Relaxed surfaces of Si2Se3S (Cm)

Miller indices refer to the conventional cell with roughly a = 11.5 Å, b = 5.8 Å, c = 5.9 Å, beta = 120.5°. A slab's termination, or an adsorbate's site, needn't be the most stable one. Unless it was free, the lattice is the bulk crystal's, which may come from another functional.

A (001) slab (3 S, 9 Se and 6 Si atoms), relaxed in r2SCAN+rVV10 with the first 6 atoms held:
18
Lattice="5.7598 0 0 2.8799 5.6483 0 0 0 27.2467" pbc="T T F"
S 2.88 0.739 11.97
Se 2.88 4.366 13.039
Si 1.459 0.4 13.535
Si 4.301 0.4 13.535
Se 5.76 2.098 13.969
Se 2.88 0.037 15.277
S 5.76 3.195 6.913
Se 2.88 1.234 8.078
Si 4.34 2.937 8.487
Si 7.179 2.937 8.487
Se 2.88 4.663 8.781
Se 5.76 2.655 10.248
S 2.88 3.779 17.002
Se 5.76 1.768 18.108
Si 4.3 3.458 18.573
Si 7.22 3.458 18.573
Se 5.76 5.157 18.997
Se 2.88 3.117 20.314

A (20-1) slab (3 S, 9 Se and 6 Si atoms), relaxed in r2SCAN+rVV10 with the first 6 atoms held:
18
Lattice="5.7598 0 0 2.8799 5.6641 0 0 0 27.3372" pbc="T T F"
Se 5.76 2.279 11.956
S 2.88 4.163 13.252
Si 1.459 2.618 13.676
Si 4.301 2.618 13.676
Se 2.88 0.906 14.162
Se 5.76 3.021 15.382
Se 5.76 5.487 6.903
S 5.76 1.644 8.279
Si 1.423 0.081 8.629
Si 4.337 0.081 8.629
Se 2.88 4.006 8.996
Se 2.88 0.417 10.352
Se 2.88 4.876 16.998
S 2.88 1.047 18.407
Si 4.337 5.143 18.733
Si 7.183 5.143 18.733
Se 5.76 3.414 19.145
Se 2.88 5.48 20.447

A (10-1) slab (5 S, 15 Se and 10 Si atoms), relaxed in r2SCAN+rVV10 with the first 10 atoms held:
30
Lattice="5.7598 0 0 0 9.6764 0 0 0 28.2183" pbc="T T F"
Se 2.88 1.209 12.428
Se 0 8.445 12.478
Se 0 3.63 12.81
S 2.88 5.913 12.945
Si 1.459 4.811 14.107
Si 4.301 4.811 14.107
Se 2.88 3.597 15.408
Se 0 6.038 15.358
Se 2.88 8.459 15.74
S 0 1.066 15.875
Se 0 3.614 6.92
S 2.88 5.906 6.997
Si 1.458 4.828 8.173
Si 4.302 4.828 8.173
Se 0 6.123 9.357
Se 2.88 3.616 9.48
Se 2.88 8.489 9.873
S 0 1.085 10.017
Si 1.422 9.659 11.178
Si 4.338 9.659 11.178
Si 1.421 9.637 17.036
Si 4.339 9.637 17.036
Se 2.88 1.179 18.296
Se 0 8.429 18.34
Se 0 3.654 18.735
S 2.88 5.968 18.938
Si 1.458 4.816 20.051
Si 4.302 4.816 20.051
Se 2.88 3.565 21.309
Se 0 6.02 21.315

A (201) slab (5 S, 15 Se and 10 Si atoms), relaxed in r2SCAN+rVV10 with the first 10 atoms held:
30
Lattice="5.7598 0 0 2.8799 10.0203 0 0 0 28.4322" pbc="T T F"
Se 5.76 8.801 11.718
S 5.76 5.127 12.609
Se 5.76 1.044 12.994
Se 2.88 7.304 13.658
Si 4.339 5.617 14.134
Si 7.181 5.617 14.134
Se 2.88 3.913 14.547
S 2.88 0.238 15.438
Se 5.76 6.176 15.823
Se 5.76 2.415 16.488
S 2.88 5.004 6.947
Se 5.76 7.128 7.91
Si 4.301 5.473 8.471
Si 7.218 5.473 8.471
Se 5.76 3.773 8.9
S 2.88 10.015 9.776
Se 2.88 6.012 10.17
Se 2.88 2.145 10.745
Si 1.419 0.483 11.295
Si 4.34 0.483 11.295
Si 1.458 0.73 16.967
Si 4.301 0.73 16.967
Se 2.88 9.054 17.412
S 2.88 5.338 18.215
Se 2.88 1.264 18.663
Se 5.76 7.404 19.426
Si 4.301 5.685 19.78
Si 7.218 5.685 19.78
Se 5.76 3.969 20.103
Se 2.88 6.048 21.515

A (30-1) slab (6 S, 18 Se and 12 Si atoms), relaxed in r2SCAN+rVV10 with the first 16 atoms held:
36
Lattice="5.7598 0 0 0 15.222 0 0 0 26.6925" pbc="T T F"
S 0 1.6 10.656
Se 0 5.596 10.675
Se 2.88 3.574 12.308
Se 2.88 15.043 12.292
Si 1.459 5.351 12.412
Si 4.301 5.351 12.412
S 2.88 6.949 12.519
Se 2.88 10.945 12.538
Se 0 5.17 14.155
Se 0 8.923 14.17
Si 1.421 10.7 14.274
Si 4.339 10.7 14.274
Se 0 1.072 14.4
S 0 12.298 14.381
Se 2.88 10.519 16.017
Se 2.88 14.272 16.033
Se 0 9.956 6.99
Se 2.88 7.99 8.598
Si 1.457 9.761 8.726
Si 4.303 9.761 8.726
Se 2.88 0.26 8.818
S 2.88 11.359 8.81
Se 0 13.453 10.376
Si 1.423 0.002 10.544
Si 4.337 0.002 10.544
Se 0 9.638 10.475
Si 1.459 0.827 16.14
Si 4.301 0.827 16.14
Se 2.88 6.393 16.194
S 2.88 2.423 16.292
Se 0 0.662 17.877
Si 1.421 6.319 17.946
Si 4.339 6.319 17.946
Se 0 4.537 17.969
S 0 7.915 17.965
Se 2.88 6.367 19.69

A (40-1) slab (5 S, 15 Se and 10 Si atoms), relaxed in r2SCAN+rVV10 with the first 10 atoms held:
30
Lattice="5.7598 0 0 2.8799 10.047 0 0 0 28.5282" pbc="T T F"
S 5.76 1.552 11.834
Se 5.76 5.475 12.594
Se 5.76 9.548 13.112
Se 2.88 3.186 13.823
Si 1.459 4.913 14.255
Si 4.301 4.913 14.255
S 2.88 6.463 14.656
Se 5.76 0.34 15.416
Se 5.76 4.412 15.934
Se 5.76 8.097 16.645
Se 2.88 5.543 6.961
Se 5.76 3.31 8.17
Si 4.337 5.026 8.629
Si 7.183 5.026 8.629
S 5.76 6.581 9.009
Se 2.88 0.554 9.767
Se 2.88 4.577 10.324
Se 2.88 8.341 10.935
Si 1.423 0.003 11.425
Si 4.336 0.003 11.425
Si 4.338 9.823 17.084
Si 7.182 9.823 17.084
S 2.88 1.315 17.528
Se 2.88 5.262 18.168
Se 2.88 9.36 18.769
Se 5.76 3.114 19.572
Si 1.421 4.869 19.878
Si 4.339 4.869 19.878
S 5.76 6.434 20.191
Se 2.88 4.598 21.601

A (100) slab (3 S, 9 Se and 6 Si atoms), relaxed in r2SCAN+rVV10 with the first 6 atoms held:
18
Lattice="5.7598 0 0 0 5.8601 0 0 0 26.0166" pbc="T T F"
Se 0 4.222 11.788
S 2.88 1.809 11.92
Si 1.459 2.974 13.019
Si 4.301 2.974 13.019
Se 0 1.681 14.204
Se 2.88 4.28 14.228
Se 2.88 1.159 6.848
S 0 4.695 7.068
Si 1.421 0.002 8.156
Si 4.339 0.002 8.156
Se 0 1.329 9.347
Se 2.88 4.606 9.383
Se 2.88 1.304 16.661
S 0 4.761 16.766
Si 1.422 0.047 17.884
Si 4.337 0.047 17.884
Se 0 1.298 19.145
Se 2.88 4.621 19.068

A (001) slab (4 S, 12 Se and 8 Si atoms), relaxed in r2SCAN+rVV10 with the first 10 atoms held:
24
Lattice="5.7598 0 0 2.8799 5.6483 0 0 0 32.2663" pbc="T T F"
Se 2.88 4.366 13.039
Si 1.459 0.4 13.535
Si 4.301 0.4 13.535
Se 5.76 2.098 13.969
Se 2.88 0.037 15.277
S 2.88 3.763 16.989
Se 5.76 1.742 18.058
Si 4.301 3.424 18.555
Si 7.218 3.424 18.555
Se 5.76 5.122 18.988
S 5.76 3.195 6.913
Se 2.88 1.234 8.078
Si 4.34 2.937 8.487
Si 7.179 2.937 8.487
Se 2.88 4.663 8.781
Se 5.76 2.655 10.248
S 2.88 0.739 11.97
Se 2.88 3.061 20.297
S 5.76 1.155 22.021
Se 5.76 4.792 23.127
Si 1.42 0.834 23.592
Si 4.34 0.834 23.592
Se 2.88 2.533 24.016
Se 5.76 0.493 25.334

A (20-1) slab (4 S, 12 Se and 8 Si atoms), relaxed in r2SCAN+rVV10 with the first 10 atoms held:
24
Lattice="5.7598 0 0 2.8799 5.6641 0 0 0 32.3428" pbc="T T F"
S 2.88 4.163 13.252
Si 1.459 2.618 13.676
Si 4.301 2.618 13.676
Se 2.88 0.906 14.162
Se 5.76 3.021 15.382
Se 2.88 4.896 16.961
S 2.88 1.116 18.257
Si 4.339 5.235 18.682
Si 7.181 5.235 18.682
Se 5.76 3.523 19.168
Se 5.76 5.504 6.9
S 5.76 1.653 8.279
Si 1.424 0.091 8.628
Si 4.336 0.091 8.628
Se 2.88 4.016 8.994
Se 2.88 0.42 10.353
Se 5.76 2.281 11.958
Se 2.88 5.635 20.386
Se 2.88 1.828 22
S 5.76 3.657 23.41
Si 1.423 2.088 23.737
Si 4.336 2.088 23.737
Se 5.76 0.359 24.147
Se 2.88 2.421 25.451

A (100) slab (5 S, 15 Se and 10 Si atoms), relaxed in r2SCAN+rVV10 with the first 10 atoms held:
30
Lattice="5.7598 0 0 0 5.8601 0 0 0 35.6929" pbc="T T F"
Se 0 1.681 14.204
Se 2.88 4.28 14.228
Se 2.88 1.307 16.626
S 0 4.754 16.758
Si 1.421 0.06 17.857
Si 4.339 0.06 17.857
Se 2.88 4.627 19.042
Se 0 1.365 19.067
Se 0 4.252 21.464
S 2.88 1.839 21.597
Se 2.88 1.159 6.848
S 0 4.695 7.068
Si 1.421 0.002 8.156
Si 4.339 0.002 8.156
Se 0 1.329 9.347
Se 2.88 4.606 9.383
Se 0 4.222 11.788
S 2.88 1.809 11.92
Si 1.459 2.974 13.019
Si 4.301 2.974 13.019
Si 1.459 3.005 22.695
Si 4.301 3.005 22.695
Se 0 1.712 23.88
Se 2.88 4.31 23.905
Se 2.88 1.334 26.337
S 0 4.791 26.442
Si 1.422 0.077 27.561
Si 4.337 0.077 27.561
Se 2.88 4.651 28.744
Se 0 1.328 28.821
